Relaxed structures: Fm-3m MgSe(100) on P-4m2 InGaP2(001) [zincblende (100)]

2 cells of MgSe(100) on 2 of InGaP2(001), with [010] along [110]; the film is strained by +3.4% and +3.4% in the plane and −1.7% along its normal. The learned potential PET-MAD placed the film on the substrate, for up to three pairs of terminations. DFT then relaxed up to 6 Å on each side of the interface, with the rest of the substrate held and the rest of the film rigid, and the same atoms of each slab alone.

The interface (8 Ga, 8 In, 14 Mg, 16 P and 14 Se atoms), relaxed in r2SCAN+rVV10:
60
Lattice="3.9847 3.9847 0 -3.9847 3.9847 0 0 0 53.76" pbc="T T F"
Ga -1.991 5.976 7.314
P -1.991 3.791 7.401
P 1.992 4.178 7.4
In -0.001 3.982 9.041
In -0.001 7.968 9.039
P -0.002 1.989 10.6
P 0.003 5.975 10.6
Ga -1.992 1.992 11.896
Ga 1.992 1.992 11.896
P -1.992 3.985 13.203
P 1.992 3.985 13.203
In 0 0 14.751
In 0 3.985 14.751
P 0 1.992 16.299
P 0 5.977 16.299
Ga -1.992 1.992 17.606
Ga 1.992 1.992 17.606
P -1.992 3.985 18.912
P 1.992 3.985 18.912
In 0 0 20.46
In 0 3.985 20.46
P 0 1.992 22.008
P 0 5.977 22.008
Ga -1.992 1.992 23.315
Ga 1.992 1.992 23.315
P -1.991 3.981 24.618
P 1.994 3.988 24.618
In -3.983 3.985 26.167
In 0.002 3.985 26.167
P 0.177 1.993 27.724
P -0.175 5.978 27.724
Ga -1.991 1.992 28.343
Mg 0.261 1.995 30.337
Se -1.991 3.87 30.33
Se 1.994 4.102 30.33
Mg -0.258 5.978 30.337
Se 0.058 1.995 33.004
Mg -1.99 3.895 32.991
Mg 1.995 4.082 32.991
Se -0.054 5.979 33.004
Mg 0 1.994 35.678
Se -1.992 3.986 35.678
Se 1.993 3.986 35.678
Mg 0 5.979 35.678
Se 0 1.994 38.359
Mg -1.992 3.986 38.359
Mg 1.993 3.986 38.359
Se 0 5.979 38.359
Mg 0 1.994 41.039
Se -1.992 3.986 41.039
Se 1.993 3.986 41.039
Mg 0 5.979 41.039
Se 0 1.99 43.684
Se 0 5.975 43.684
Mg -1.984 3.99 43.774
Mg 2.001 3.99 43.774
Mg 0.003 1.996 46.273
Mg 0.003 5.98 46.273
Se -1.991 3.981 46.47
Se 1.993 3.981 46.47

The strained slab of Fm-3m MgSe(100) alone (14 Mg and 14 Se atoms), relaxed in r2SCAN+rVV10:
28
Lattice="3.9847 3.9847 0 -3.9847 3.9847 0 0 0 30.24" pbc="T T F"
Se -1.992 3.984 7.008
Se 1.993 3.984 7.008
Mg 0 1.996 7.206
Mg 0 5.98 7.206
Mg -1.988 3.989 9.706
Mg 1.997 3.989 9.706
Se 0.002 1.993 9.795
Se 0.002 5.977 9.795
Mg 0.003 1.996 12.44
Se -1.99 3.989 12.44
Se 1.995 3.989 12.44
Mg 0.002 5.981 12.44
Se 0.003 1.996 15.12
Mg -1.99 3.989 15.12
Mg 1.995 3.989 15.12
Se 0.002 5.981 15.12
Mg 0.003 1.996 17.801
Se -1.99 3.989 17.801
Se 1.995 3.989 17.801
Mg 0.002 5.981 17.801
Se 0.002 1.992 20.446
Se 0.002 5.977 20.446
Mg -1.982 3.993 20.535
Mg 2.003 3.993 20.535
Mg 0.005 1.998 23.035
Mg 0.005 5.983 23.035
Se -1.989 3.984 23.232
Se 1.995 3.984 23.232

The interface (8 Ga, 8 In, 14 Mg, 16 P and 14 Se atoms), relaxed in r2SCAN+rVV10:
60
Lattice="3.9847 3.9847 0 -3.9847 3.9847 0 0 0 53.76" pbc="T T F"
In -0.005 0.008 7.335
P -0.003 2.363 7.671
P -0.003 5.621 7.672
Ga 1.988 1.993 9.063
Ga 1.987 5.978 9.062
P -2.006 3.985 10.395
P 2.007 3.985 10.395
In 0 0 11.942
In 0 3.985 11.942
P 0 1.992 13.49
P 0 5.977 13.49
Ga -1.992 1.992 14.796
Ga 1.992 1.992 14.796
P -1.992 3.985 16.103
P 1.992 3.985 16.103
In 0 0 17.651
In 0 3.985 17.651
P 0 1.992 19.199
P 0 5.977 19.199
Ga -1.992 1.992 20.506
Ga 1.992 1.992 20.506
P -1.992 3.985 21.812
P 1.992 3.985 21.812
In 0 0 23.36
In 0 3.985 23.36
P -0.001 2.011 24.908
P -0.001 5.959 24.908
Ga 1.991 1.992 26.23
Ga 1.991 5.977 26.23
P -2.336 3.984 27.568
P 2.333 3.985 27.567
In -0.002 3.984 28.183
Se -0.001 2.084 30.323
Mg -2.275 3.987 30.281
Mg 2.274 3.987 30.28
Se 0 5.887 30.322
Mg 0.001 2.076 32.978
Se -2.041 3.986 32.966
Se 2.04 3.986 32.965
Mg 0.001 5.897 32.978
Se -0.001 1.994 35.65
Mg -1.993 3.986 35.65
Mg 1.992 3.986 35.65
Se -0.001 5.979 35.65
Mg -0.001 1.994 38.331
Se -1.993 3.986 38.331
Se 1.992 3.986 38.331
Mg -0.001 5.979 38.331
Se -0.001 1.994 41.011
Mg -1.993 3.986 41.011
Mg 1.992 3.986 41.011
Se -0.001 5.979 41.011
Mg 0.008 1.998 43.746
Se -1.993 3.982 43.657
Se 1.991 3.982 43.657
Mg 0.008 5.982 43.746
Mg -1.99 3.988 46.246
Mg 1.994 3.988 46.246
Se 0 1.989 46.442
Se 0 5.974 46.442
